Relaxed structures: Ia-3 AgSbF6(100) on F-43m SiC(100)

1 cell of AgSbF6(100) on 10 of SiC(100), with [001] along [02-1]; the film is strained by +1.5% and +1.5% in the plane and −1.2% along its normal. The learned potential PET-MAD placed the film on the substrate, for up to three pairs of terminations. DFT then relaxed up to 6 Å on each side of the interface, with the rest of the substrate held and the rest of the film rigid, and the same atoms of each slab alone.

The interface (16 Ag, 90 C, 96 F, 16 Sb and 90 Si atoms), relaxed in r2SCAN+rVV10:
308
Lattice="-3.0762 9.2285 0 -9.2285 -3.0762 0 0 0 53.76" pbc="T T F"
Si -7.7 -1.528 7.247
Si -4.624 1.548 7.247
Si -7.7 4.625 7.247
Si -1.548 4.625 7.247
Si -4.624 7.701 7.247
C -7.69 -2.406 8.887
C -7.691 -0.663 8.89
C -4.614 0.67 8.887
C -10.767 2.413 8.89
C -4.614 2.413 8.89
C -7.69 3.746 8.887
C -1.538 3.746 8.887
C -7.691 5.489 8.89
C -4.614 6.822 8.887
C -4.614 8.565 8.89
Si -9.229 -3.072 9.827
Si -9.23 0.002 9.828
Si -6.152 0.005 9.827
Si -3.078 0.002 9.828
Si -9.229 3.081 9.827
Si -6.154 3.078 9.828
Si -3.076 3.081 9.827
Si -9.23 6.155 9.828
Si -6.152 6.157 9.827
Si -3.078 6.155 9.828
C -9.31 -1.535 10.933
C -6.07 -1.535 10.931
C -9.147 1.541 10.931
C -6.234 1.541 10.933
C -2.994 1.541 10.931
C -9.31 4.617 10.933
C -6.07 4.617 10.931
C -3.158 4.617 10.933
C -6.234 7.693 10.933
C -2.994 7.693 10.931
Si -7.691 -1.536 11.994
Si -4.615 1.541 11.994
Si -7.691 4.617 11.994
Si -1.539 4.617 11.994
Si -4.615 7.693 11.994
Si -4.615 -1.536 12.064
Si -7.691 1.54 12.064
Si -1.538 1.54 12.064
Si -10.767 4.616 12.064
Si -4.615 4.616 12.064
C -7.691 -0.013 13.114
C -4.615 0.017 13.114
C -1.538 -0.013 13.114
C -10.767 3.063 13.114
C -7.691 3.093 13.114
C -4.615 3.063 13.114
C -1.538 3.093 13.114
C -7.691 6.139 13.114
C -10.767 6.169 13.114
C -4.615 6.169 13.114
Si -9.229 0 14.2
Si -6.152 0 14.2
Si -3.076 0 14.2
Si 0 0 14.2
Si -9.229 3.076 14.2
Si -6.152 3.076 14.2
Si -3.076 3.076 14.2
Si -9.229 6.152 14.2
Si -6.152 6.152 14.2
Si -3.076 6.152 14.2
C -9.229 -1.538 15.287
C -6.152 -1.538 15.287
C -9.229 1.538 15.287
C -6.152 1.538 15.287
C -3.076 1.538 15.287
C -9.229 4.614 15.287
C -6.152 4.614 15.287
C -3.076 4.614 15.287
C -6.152 7.69 15.287
C -3.076 7.69 15.287
Si -7.69 -1.538 16.375
Si -4.614 -1.538 16.375
Si -7.69 1.538 16.375
Si -4.614 1.538 16.375
Si -1.538 1.538 16.375
Si -10.767 4.614 16.375
Si -7.69 4.614 16.375
Si -4.614 4.614 16.375
Si -1.538 4.614 16.375
Si -4.614 7.69 16.375
C -7.69 0 17.462
C -4.614 0 17.462
C -1.538 0 17.462
C -10.767 3.076 17.462
C -7.69 3.076 17.462
C -4.614 3.076 17.462
C -1.538 3.076 17.462
C -10.767 6.152 17.462
C -7.69 6.152 17.462
C -4.614 6.152 17.462
Si -9.229 0 18.55
Si -6.152 0 18.55
Si -3.076 0 18.55
Si 0 0 18.55
Si -9.229 3.076 18.55
Si -6.152 3.076 18.55
Si -3.076 3.076 18.55
Si -9.229 6.152 18.55
Si -6.152 6.152 18.55
Si -3.076 6.152 18.55
C -9.229 -1.538 19.637
C -6.152 -1.538 19.637
C -9.229 1.538 19.637
C -6.152 1.538 19.637
C -3.076 1.538 19.637
C -9.229 4.614 19.637
C -6.152 4.614 19.637
C -3.076 4.614 19.637
C -6.152 7.69 19.637
C -3.076 7.69 19.637
Si -7.69 -1.538 20.725
Si -4.614 -1.538 20.725
Si -7.69 1.538 20.725
Si -4.614 1.538 20.725
Si -1.538 1.538 20.725
Si -10.767 4.614 20.725
Si -7.69 4.614 20.725
Si -4.614 4.614 20.725
Si -1.538 4.614 20.725
Si -4.614 7.69 20.725
C -7.686 0 21.817
C -4.614 0.002 21.818
C -1.548 -0.009 21.799
C -10.777 3.084 21.81
C -7.677 3.077 21.816
C -4.625 3.078 21.819
C -1.531 3.084 21.796
C -10.757 6.15 21.818
C -4.609 6.144 21.814
C -7.703 6.152 21.818
Si -9.231 0.005 22.89
Si -6.147 0.002 22.916
Si -3.074 -0.008 22.9
Si -9.229 3.104 22.877
Si -6.153 3.071 22.943
Si -3.068 3.096 22.869
Si -6.156 6.129 22.887
Si -3.079 6.149 22.922
Si -9.228 6.161 22.942
Si -3.087 9.204 22.869
C -9.251 -1.584 23.924
C -9.229 1.589 23.945
C -3.044 1.585 23.939
C -6.156 -1.49 24.047
C -9.238 4.598 24.008
C -6.154 4.63 24.018
C -3.053 4.59 24.003
C -6.165 7.642 23.968
C -3.109 7.705 24.002
C -6.136 1.494 24.053
Si -1.522 1.54 25.047
Si -7.777 -1.575 25.073
Si -7.744 1.544 25.089
Si -10.721 1.557 25.092
Si -4.508 1.566 25.097
Si -10.801 4.643 25.116
Si -7.704 4.62 25.127
Si -4.59 4.581 25.115
Si -7.652 7.673 25.127
Si -4.661 7.666 25.098
C -8.204 -0.007 26.046
C -4.116 0.007 26.094
C -1.96 0.016 26.068
C -1.046 3.066 26.06
C -10.775 6.168 26.118
C -10.884 3.078 26.15
C -7.584 3.072 26.181
C -4.55 3.069 26.16
C -7.866 6.147 26.211
C -4.524 6.136 26.166
Si -6.034 2.811 27.028
Si -3.081 6.134 27.245
Si -9.397 6.353 27.206
Si -9.222 -0.145 27.482
Si -3.018 0.171 27.479
Ag -9.247 3.197 27.535
Ag -6.179 5.929 27.539
F -6.263 -1.413 27.913
F -6.106 1.636 28.113
F -3.05 4.907 28.299
F -3.107 7.351 28.311
F -9.233 -1.481 28.367
F -2.953 1.46 28.42
F -9.509 5.475 28.573
F -2.968 -0.942 28.669
F -9.224 0.913 28.701
F -5.698 3.939 29.265
F -8.242 3.301 29.748
F -7.257 5.869 29.92
Sb -0.461 -0.137 30.471
Sb -5.231 -0.828 30.658
Sb -2.05 4.029 30.793
Sb -6.9 4.179 30.756
F -2.436 5.886 31.226
F -4.276 0.669 31.417
F -0.867 1.527 31.407
F -6.915 -0.401 31.507
F -6.353 2.524 31.492
F -11.246 5.754 31.636
F -4.763 8.099 31.582
F -5.491 5.026 31.701
F -9.626 1.225 31.75
F -8.17 4.496 32.116
F -7.777 7.341 32.166
F -2.993 3.429 32.351
Ag -10.617 4.068 33.24
Ag -8.477 -0.205 33.338
Ag -4.815 2.03 33.377
Ag -5.689 6.836 33.429
F -5.688 -0.124 34.065
F -7.651 2.006 34.059
F -3.74 5.632 34.051
F -3.434 8.555 34.05
F -2.833 0.297 34.389
F -10.493 1.585 34.397
F -6.262 4.272 34.4
F -10.154 6.835 34.404
F -0.694 1.89 34.907
F -3.41 3.058 34.916
F -8.937 4.257 34.917
F -7.47 6.848 34.924
Sb -5.903 -1.366 35.49
Sb -1.281 0.173 35.485
Sb -7.432 3.241 35.49
Sb -2.822 4.78 35.485
F -7.414 -0.352 36.058
F -5.923 2.226 36.061
F -2.236 6.497 36.06
F -4.941 7.683 36.063
F -4.735 -0.336 36.584
F -8.603 2.215 36.585
F -4.377 4.897 36.574
F -12.028 6.207 36.572
F -2.199 1.022 36.917
F -1.908 3.933 36.92
F -7.211 4.476 36.921
F -9.196 6.626 36.922
Ag -5.901 6.325 37.847
Ag -8.978 0.173 37.862
Ag -4.352 1.712 37.857
Ag -10.518 4.785 37.855
F -6.816 -0.52 38.787
F -6.511 2.403 38.787
F -2.612 6.029 38.801
F -4.575 8.158 38.795
F -9.338 -1.881 39.136
F -8.985 3.373 39.126
F -4.002 3.759 39.14
F -7.417 7.738 39.133
F -6.846 4.966 39.643
F -2.785 1.181 39.653
F -1.317 3.772 39.66
F -9.562 6.134 39.652
Sb -5.898 -1.372 40.221
Sb -1.28 0.165 40.226
Sb -7.433 3.249 40.221
Sb -2.827 4.786 40.227
F -5.312 0.344 40.797
F -8.018 1.531 40.799
F -4.338 5.8 40.795
F -2.847 8.378 40.797
F -7.453 -1.256 41.31
F -10.888 2.74 41.32
F -5.876 3.131 41.308
F -5.527 8.367 41.321
F -1.059 1.4 41.657
F -3.044 3.55 41.658
F -8.351 4.098 41.653
F -8.06 7.009 41.657
Ag -9.155 0.3 42.511
Ag -4.179 1.577 42.515
Ag -10.407 5.029 42.504
Ag -6.003 6.077 42.5
F -3.816 5.714 43.516
F -3.364 8.476 43.523
F -5.47 -0.068 43.779
F -7.859 1.95 43.774
F -6.958 -2.245 43.911
F -6.366 4.12 43.907
F -2.71 0.358 44.074
F -10.62 1.531 44.07
F -9.779 -1.271 44.331
F -3.552 3.16 44.325
F -9.04 4.304 44.349
F -7.355 6.81 44.355
Sb -1.08 0.079 45.032
Sb -3.022 4.887 45.028
Sb -5.716 -1.431 45.109
Sb -7.61 3.308 45.105
F -2.337 6.492 45.694
F -4.834 7.701 45.701
F -7.136 -0.347 45.814
F -6.196 2.216 45.809
F -4.603 4.884 46.033
F -11.799 6.231 46.032
F -8.81 2.348 46.243
F -4.522 -0.47 46.253
Ag -9.29 0.031 46.371
Ag -4.035 1.849 46.355
F -7.289 4.559 46.445
F -9.098 6.541 46.447
F -1.837 1.093 46.511
F -2.26 3.872 46.506

The strained slab of Ia-3 AgSbF6(100) alone (16 Ag, 96 F and 16 Sb atoms), relaxed in r2SCAN+rVV10:
128
Lattice="-3.0762 9.2285 0 -9.2285 -3.0762 0 0 0 30.72" pbc="T T F"
F -2.973 5.84 6.712
F -4.302 8.335 6.703
F -6.821 -0.409 6.773
F -6.618 2.289 6.774
Ag -10.926 4.726 6.803
Ag -5.586 6.384 6.822
F -4.304 -1.286 6.99
F -9.139 3.162 6.987
F -9.195 -1.762 7.19
F -4.231 3.631 7.201
F -7.107 4.819 7.425
F -9.414 6.29 7.441
F -2.724 1.238 7.524
F -1.476 3.707 7.539
Sb -5.838 -1.222 8.121
Sb -7.604 3.106 8.118
Sb -1.225 0.356 8.185
Sb -2.976 4.594 8.194
F -5.279 0.435 8.85
F -8.159 1.451 8.852
F -12.066 5.455 8.879
F -4.44 5.648 8.886
F -11.069 2.716 9.146
F -5.437 8.384 9.135
F -7.322 -1.29 9.31
F -6.12 3.183 9.306
F -8.608 4.04 9.451
F -7.912 7.078 9.461
F -1.101 1.494 9.691
F -3.101 3.459 9.704
Ag -8.822 0.053 10.7
Ag -4.631 1.839 10.704
Ag -10.631 4.598 10.697
Ag -5.891 6.513 10.696
F -5.745 -0.116 11.568
F -7.709 2.013 11.562
F -3.797 5.639 11.555
F -3.492 8.562 11.554
F -2.891 0.304 11.893
F -10.551 1.592 11.9
F -6.319 4.279 11.903
F -10.212 6.842 11.907
F -0.751 1.897 12.41
F -3.468 3.065 12.419
F -8.995 4.264 12.42
F -7.527 6.856 12.427
Sb -5.961 -1.359 12.994
Sb -1.338 0.18 12.988
Sb -7.49 3.248 12.993
Sb -2.88 4.787 12.988
F -7.472 -0.345 13.562
F -5.98 2.233 13.564
F -2.293 6.504 13.564
F -4.999 7.69 13.566
F -4.793 -0.329 14.087
F -8.661 2.222 14.088
F -4.434 4.904 14.077
F -12.086 6.214 14.075
F -2.257 1.029 14.42
F -1.965 3.94 14.424
F -7.269 4.484 14.425
F -9.254 6.633 14.425
Ag -9.035 0.18 15.366
Ag -4.41 1.719 15.36
Ag -10.576 4.792 15.358
Ag -5.958 6.333 15.351
F -6.873 -0.513 16.291
F -6.568 2.41 16.29
F -2.669 6.036 16.304
F -4.633 8.165 16.298
F -9.395 -1.874 16.64
F -9.043 3.38 16.629
F -4.059 3.766 16.643
F -7.474 7.745 16.637
F -6.904 4.973 17.147
F -2.842 1.188 17.156
F -1.375 3.779 17.164
F -9.62 6.142 17.155
Sb -5.956 -1.365 17.724
Sb -1.337 0.172 17.73
Sb -7.491 3.256 17.724
Sb -2.885 4.794 17.73
F -5.369 0.351 18.3
F -8.075 1.538 18.303
F -4.396 5.808 18.298
F -2.904 8.385 18.3
F -7.51 -1.248 18.814
F -10.945 2.748 18.823
F -5.934 3.138 18.811
F -5.585 8.375 18.825
F -1.117 1.407 19.161
F -3.102 3.557 19.161
F -8.409 4.105 19.156
F -8.118 7.016 19.16
Ag -9.213 0.307 20.014
Ag -4.237 1.584 20.018
Ag -10.465 5.036 20.008
Ag -6.06 6.084 20.003
F -3.873 5.721 21.019
F -3.421 8.483 21.027
F -5.527 -0.061 21.283
F -7.916 1.957 21.277
F -7.015 -2.238 21.414
F -6.424 4.128 21.411
F -2.768 0.365 21.577
F -10.678 1.538 21.573
F -0.608 1.812 21.835
F -3.61 3.167 21.829
F -9.097 4.311 21.852
F -7.412 6.817 21.858
Sb -1.137 0.086 22.536
Sb -3.079 4.894 22.532
Sb -5.774 -1.423 22.612
Sb -7.668 3.315 22.608
F -2.395 6.499 23.198
F -4.892 7.709 23.205
F -7.194 -0.34 23.318
F -6.254 2.224 23.312
F -4.66 4.892 23.537
F -11.857 6.238 23.535
F -8.868 2.356 23.746
F -4.579 -0.463 23.756
Ag -9.348 0.038 23.874
Ag -4.093 1.856 23.859
F -7.347 4.566 23.948
F -1.895 1.101 24.015
F -2.318 3.879 24.009
F -9.155 6.548 23.951
